Relaxed structures: Fm-3m YB12(110) on Fm-3m Al(110)

3 cells of YB12(110) on 11 of Al(110), with [1-1-2] along [3-3-2]; the film is strained by +1.7% and +1.7% in the plane and −0.3% along its normal. The learned potential PET-MAD placed the film on the substrate, for up to three pairs of terminations. DFT then relaxed up to 6 Å on each side of the interface, with the rest of the substrate held and the rest of the film rigid, and the same atoms of each slab alone.

The interface (99 Al, 144 B and 12 Y atoms), relaxed in r2SCAN+rVV10:
255
Lattice="-8.4381 -3.9777 0 5.6254 -11.9332 0 0 0 35.84" pbc="T T F"
Al -2.813 -11.933 6.929
Al 0 -11.933 6.929
Al 2.812 -11.933 6.929
Al -5.626 -7.955 6.929
Al -2.813 -7.955 6.929
Al 0 -7.955 6.929
Al 2.812 -7.955 6.929
Al -5.626 -3.977 6.929
Al -2.813 -3.977 6.929
Al 0 -3.977 6.929
Al 0 0.001 6.929
Al -1.407 -13.923 8.248
Al -4.22 -9.946 8.248
Al -1.407 -9.946 8.248
Al 1.406 -9.946 8.248
Al 4.218 -9.946 8.248
Al -7.033 -5.968 8.248
Al -4.22 -5.968 8.248
Al -1.407 -5.968 8.248
Al 1.406 -5.968 8.248
Al -4.22 -1.99 8.248
Al -1.407 -1.99 8.248
Al -2.812 -11.935 9.721
Al 0.001 -11.935 9.721
Al 2.814 -11.935 9.721
Al -5.624 -7.957 9.721
Al -2.812 -7.957 9.721
Al 0.001 -7.957 9.721
Al 2.814 -7.957 9.721
Al -5.624 -3.979 9.721
Al -2.812 -3.979 9.721
Al 0.001 -3.979 9.721
Al 0.001 -0.001 9.721
Al -1.405 -13.924 11.091
Al -4.218 -9.946 11.091
Al -1.405 -9.946 11.091
Al 1.407 -9.946 11.091
Al 4.22 -9.946 11.091
Al -7.031 -5.968 11.091
Al -4.218 -5.968 11.091
Al -1.405 -5.968 11.091
Al 1.407 -5.968 11.091
Al -4.218 -1.991 11.091
Al -1.405 -1.991 11.091
Al -2.813 -11.933 12.531
Al 0 -11.933 12.531
Al 2.813 -11.933 12.531
Al -5.625 -7.955 12.531
Al -2.813 -7.955 12.531
Al 0 -7.956 12.531
Al 2.813 -7.955 12.531
Al -5.625 -3.978 12.531
Al -2.813 -3.978 12.531
Al 0 -3.978 12.531
Al 0 0 12.531
Al -4.194 -9.941 13.864
Al -7.059 -5.96 13.946
Al -4.202 -5.969 13.896
Al 1.394 -5.982 13.948
Al -1.431 -1.971 13.941
Al -1.413 -13.933 13.953
Al 1.384 -13.917 13.975
Al 4.223 -9.967 13.977
Al -1.41 -9.909 14.046
Al 1.389 -9.903 13.986
Al -1.404 -5.994 13.972
Al 2.849 -7.981 15.343
Al -5.607 -7.95 15.299
Al -0.007 -3.995 15.259
Al -5.736 -3.941 15.338
Al -2.761 -12.04 15.372
Al -0.042 -11.864 15.429
Al 2.789 -11.896 15.429
Al -2.804 -4.043 15.4
Al -2.771 -7.921 15.459
Al -0.031 -0.02 15.513
Al -0.006 -7.849 15.554
Al -4.099 -10.058 16.5
Al -4.395 -5.914 16.6
Al 1.274 -13.915 16.712
Al -1.555 -2.043 16.742
Al 1.504 -9.869 16.804
Al 1.529 -5.803 16.8
Al -7.171 -6.169 16.867
Al -1.456 -13.905 17.052
Al 4.271 -10.049 17.095
Al -1.374 -9.613 17.258
Al -1.783 -6.687 17.722
Al -0.649 -4.367 17.786
Al -5.927 -4.04 18.042
Al 0.068 -11.862 18.142
Al -2.623 -11.774 18.102
Al -4.047 -8.065 18.052
Al 3.121 -7.839 18.101
Al 2.828 -12.069 18.246
Al -3.317 -3.955 18.163
Al 0.562 -7.928 18.297
Al -0.145 -0.361 18.363
Al -6.215 -7.605 19.26
B -1.635 -14.771 19.548
B -1.233 -13.085 19.491
B 4.317 -10.43 19.547
B -3.975 -12.669 19.588
B -2.081 -1.876 19.633
B 1.456 -11.342 19.736
B -0.991 -9.4 19.655
B -2.776 -7.272 19.736
B 2.14 -6.724 19.705
B -1.93 -3.633 19.71
B 0.624 -2.227 19.651
B -3.161 -9.042 19.783
B -0.857 -7.559 19.775
B -4.888 -4.648 19.78
B 0.067 -3.927 19.76
B -2.719 -13.605 20.444
B 2.441 -12.751 20.449
B 0.096 -12.373 20.41
B 3.478 -7.546 20.432
B 2.968 -10.982 20.507
B 0.13 -10.51 20.508
B -4.598 -9.751 20.504
B 0.663 -6.935 20.521
B -3.896 -6.11 20.471
B -6.382 -5.648 20.464
B 1.163 -5.185 20.483
B -6.232 -3.836 20.528
B -3.406 -4.332 20.556
B -0.813 -2.705 20.616
B -1.929 -8.411 20.731
B 1.689 -9.848 21.082
B 1.947 -8.081 21.12
B -4.722 -3.265 21.25
B 1.132 -13.47 21.33
B -5.76 -8.553 21.286
B -5.355 -6.799 21.314
Y -2.372 -11.039 21.372
Y -0.353 -0.293 21.411
Y -1.343 -5.606 21.486
B -2.765 -13.608 22.203
B 0.032 -12.29 22.233
B 3.436 -7.438 22.23
B 2.515 -12.716 22.266
B 2.819 -10.901 22.262
B 0.379 -10.485 22.275
B -4.693 -9.62 22.295
B 0.935 -7.022 22.298
B -3.99 -6.118 22.288
B -6.435 -5.669 22.282
B 1.263 -5.197 22.276
B -3.611 -4.313 22.307
B -6.19 -3.862 22.288
B -0.847 -2.833 22.309
B -1.857 -8.392 22.381
B -1.625 -14.702 23.122
B -1.333 -12.919 23.097
B -3.913 -12.479 23.093
B 4.205 -10.261 23.107
B -2.959 -7.189 23.148
B 0.22 -4.091 23.116
B -2.277 -3.633 23.14
B 0.63 -2.324 23.146
B -2.053 -1.834 23.142
B 1.439 -11.596 23.167
B -0.655 -9.424 23.161
B -3.342 -8.96 23.162
B -0.402 -7.649 23.158
B 2.347 -6.34 23.172
B -5.055 -4.934 23.174
B -2.146 -10.057 23.928
B -0.571 -1.219 23.932
B -2.463 -11.807 23.95
B 5.351 -11.394 23.952
Y 1.912 -8.962 24.016
Y -5.584 -7.654 23.98
B -1.518 -6.524 23.988
B -1.197 -4.766 24.001
Y -4.639 -2.328 24.004
B -1.667 -14.708 24.922
B -1.354 -12.93 24.922
B -3.867 -12.485 24.925
B 1.451 -11.608 24.903
B 4.255 -10.284 24.92
B -0.73 -9.404 24.922
B -3.245 -8.958 24.92
B -0.417 -7.627 24.922
B -2.929 -7.181 24.925
B 2.389 -6.305 24.903
B -5.112 -4.979 24.903
B 0.208 -4.1 24.922
B -2.307 -3.655 24.92
B 0.521 -2.323 24.922
B -1.992 -1.878 24.925
B -2.769 -13.6 25.814
B 2.598 -12.72 25.761
B -0.006 -12.261 25.76
B -4.903 -11.394 25.761
B 2.91 -10.954 25.757
B 0.306 -10.493 25.757
B -4.59 -9.628 25.757
B -1.832 -8.296 25.814
B 0.931 -6.958 25.76
B -3.965 -6.091 25.761
B -6.569 -5.632 25.76
B 1.244 -5.19 25.757
B -3.653 -4.324 25.757
B -6.257 -3.864 25.757
B -0.894 -2.993 25.814
B 1.134 -13.4 26.539
Y -2.299 -10.946 26.522
B 1.767 -9.819 26.542
B -5.734 -8.493 26.542
B 2.072 -8.097 26.539
B -5.429 -6.77 26.539
Y -1.362 -5.642 26.522
B -4.796 -3.19 26.542
Y -0.424 -0.339 26.522
B -2.765 -13.601 27.569
B 2.47 -12.728 27.578
B 0.112 -12.312 27.579
B 2.804 -10.907 27.573
B 0.422 -10.488 27.576
B -4.697 -9.581 27.573
B -1.827 -8.297 27.569
B 3.407 -7.425 27.578
B 1.049 -7.008 27.579
B -4.093 -6.099 27.578
B -6.451 -5.682 27.579
B 1.359 -5.184 27.576
B -3.759 -4.277 27.573
B -6.141 -3.858 27.576
B -0.89 -2.994 27.569
B -1.562 -14.688 28.432
B -1.258 -12.986 28.434
B -3.971 -12.505 28.426
B 1.454 -11.596 28.409
B 4.167 -10.23 28.425
B -0.624 -9.384 28.432
B -3.334 -8.904 28.425
B -0.32 -7.682 28.434
B -3.034 -7.201 28.426
B 2.391 -6.293 28.409
B -5.109 -4.966 28.409
B 0.314 -4.081 28.432
B -2.396 -3.6 28.425
B 0.617 -2.379 28.434
B -2.096 -1.897 28.426
B -3.074 -15.322 28.875
B -2.461 -11.874 28.876
B -2.136 -10.018 28.875
B -1.524 -6.57 28.876
B -1.199 -4.715 28.875
B -0.586 -1.267 28.876
Y 1.916 -8.959 29.088
Y -5.584 -7.633 29.088
Y -4.647 -2.33 29.088

The strained slab of Fm-3m YB12(110) alone (144 B and 12 Y atoms), relaxed in r2SCAN+rVV10:
156
Lattice="-8.4381 -3.9777 0 5.6254 -11.9332 0 0 0 22.4" pbc="T T F"
B -1.742 -12.875 6.521
B -3.507 -12.564 6.522
B -0.804 -7.572 6.521
B -2.569 -7.26 6.522
B 0.134 -2.268 6.521
B -1.632 -1.956 6.522
B -1.472 -14.512 6.653
B 4.118 -10.033 6.652
B -0.535 -9.208 6.653
B -3.383 -8.707 6.652
B 0.403 -3.905 6.653
B -2.445 -3.403 6.652
B 1.378 -11.962 6.781
B 2.315 -6.658 6.781
B -5.185 -5.332 6.781
B 2.788 -10.918 7.144
B 0.409 -10.498 7.146
B -4.713 -9.592 7.144
B 1.346 -5.194 7.146
B -3.775 -4.289 7.144
B -6.154 -3.869 7.146
B 2.771 -12.789 7.213
B -0.216 -12.261 7.211
B -4.729 -11.463 7.213
B 0.722 -6.957 7.211
B -3.792 -6.16 7.213
B -6.779 -5.631 7.211
B -2.829 -13.882 7.47
B -1.892 -8.579 7.47
B -0.954 -3.275 7.47
B 1.132 -13.344 7.891
B 2.07 -8.041 7.891
B -5.43 -6.715 7.891
B 1.766 -9.762 8.01
B -5.735 -8.436 8.01
B -4.797 -3.132 8.01
Y -2.306 -10.921 8.157
Y -1.368 -5.617 8.157
Y -0.43 -0.313 8.157
B 2.574 -12.713 9.027
B -0.004 -12.257 9.026
B -4.927 -11.387 9.027
B 2.775 -10.895 9.038
B 0.43 -10.48 9.039
B -4.725 -9.569 9.038
B 0.933 -6.953 9.026
B -3.989 -6.083 9.027
B -6.567 -5.627 9.026
B 1.367 -5.177 9.039
B -3.788 -4.265 9.038
B -6.133 -3.851 9.038
B -2.813 -13.786 9.157
B -1.876 -8.482 9.157
B -0.938 -3.179 9.157
B -1.563 -14.731 9.935
B -1.357 -12.944 9.901
B -3.893 -12.497 9.903
B 1.426 -11.684 9.925
B 4.127 -10.269 9.934
B -0.626 -9.428 9.935
B -3.374 -8.944 9.934
B -0.42 -7.641 9.901
B -2.956 -7.194 9.903
B 2.364 -6.38 9.925
B -5.137 -5.054 9.925
B 0.312 -4.124 9.935
B -2.436 -3.64 9.934
B 0.518 -2.337 9.901
B -2.018 -1.89 9.903
B -2.465 -11.814 10.72
B 5.352 -11.356 10.681
B -2.148 -10.03 10.681
B -1.527 -6.51 10.72
B -1.211 -4.726 10.681
B -0.59 -1.206 10.72
Y 1.91 -8.943 10.764
Y -5.59 -7.617 10.764
Y -4.652 -2.314 10.764
B -1.68 -14.713 11.699
B -1.367 -12.935 11.699
B -3.88 -12.49 11.702
B 1.439 -11.614 11.68
B 4.243 -10.289 11.697
B -0.742 -9.409 11.699
B -3.258 -8.963 11.697
B -0.429 -7.632 11.699
B -2.942 -7.186 11.702
B 2.376 -6.31 11.68
B -5.124 -4.984 11.68
B 0.195 -4.106 11.699
B -2.32 -3.66 11.697
B 0.508 -2.328 11.699
B -2.004 -1.883 11.702
B 2.585 -12.726 12.539
B -0.019 -12.267 12.538
B -4.916 -11.4 12.539
B 2.898 -10.959 12.534
B 0.293 -10.499 12.535
B -4.603 -9.633 12.534
B 0.919 -6.963 12.538
B -3.978 -6.096 12.539
B -6.582 -5.637 12.538
B 1.231 -5.195 12.535
B -3.665 -4.329 12.534
B -6.27 -3.869 12.535
B -2.782 -13.605 12.592
B -1.844 -8.302 12.592
B -0.907 -2.998 12.592
B 1.122 -13.405 13.316
Y -2.312 -10.951 13.299
B 1.754 -9.824 13.32
B -5.747 -8.498 13.32
B 2.059 -8.102 13.316
B -5.441 -6.776 13.316
Y -1.374 -5.648 13.299
B -4.809 -3.195 13.32
Y -0.437 -0.344 13.299
B -2.777 -13.606 14.347
B -1.84 -8.302 14.347
B -0.902 -2.999 14.347
B 2.457 -12.733 14.355
B 0.099 -12.317 14.356
B 2.791 -10.912 14.351
B 0.409 -10.493 14.353
B -4.709 -9.586 14.351
B 3.395 -7.43 14.355
B 1.037 -7.013 14.356
B -4.106 -6.104 14.355
B -6.464 -5.688 14.356
B 1.347 -5.189 14.353
B -3.772 -4.282 14.351
B -6.154 -3.863 14.353
B -1.574 -14.693 15.209
B -1.271 -12.991 15.211
B -3.984 -12.51 15.203
B 1.441 -11.601 15.187
B 4.154 -10.235 15.203
B -0.637 -9.389 15.209
B -3.346 -8.909 15.203
B -0.333 -7.687 15.211
B -3.047 -7.206 15.203
B 2.379 -6.298 15.187
B -5.122 -4.972 15.187
B 0.301 -4.086 15.209
B -2.409 -3.606 15.203
B 0.604 -2.384 15.211
B -2.109 -1.902 15.203
B -3.087 -15.327 15.652
B -2.474 -11.879 15.653
B -2.149 -10.024 15.652
B -1.536 -6.575 15.653
B -1.211 -4.72 15.652
B -0.599 -1.272 15.653
Y 1.904 -8.964 15.866
Y -5.597 -7.639 15.866
Y -4.659 -2.335 15.866
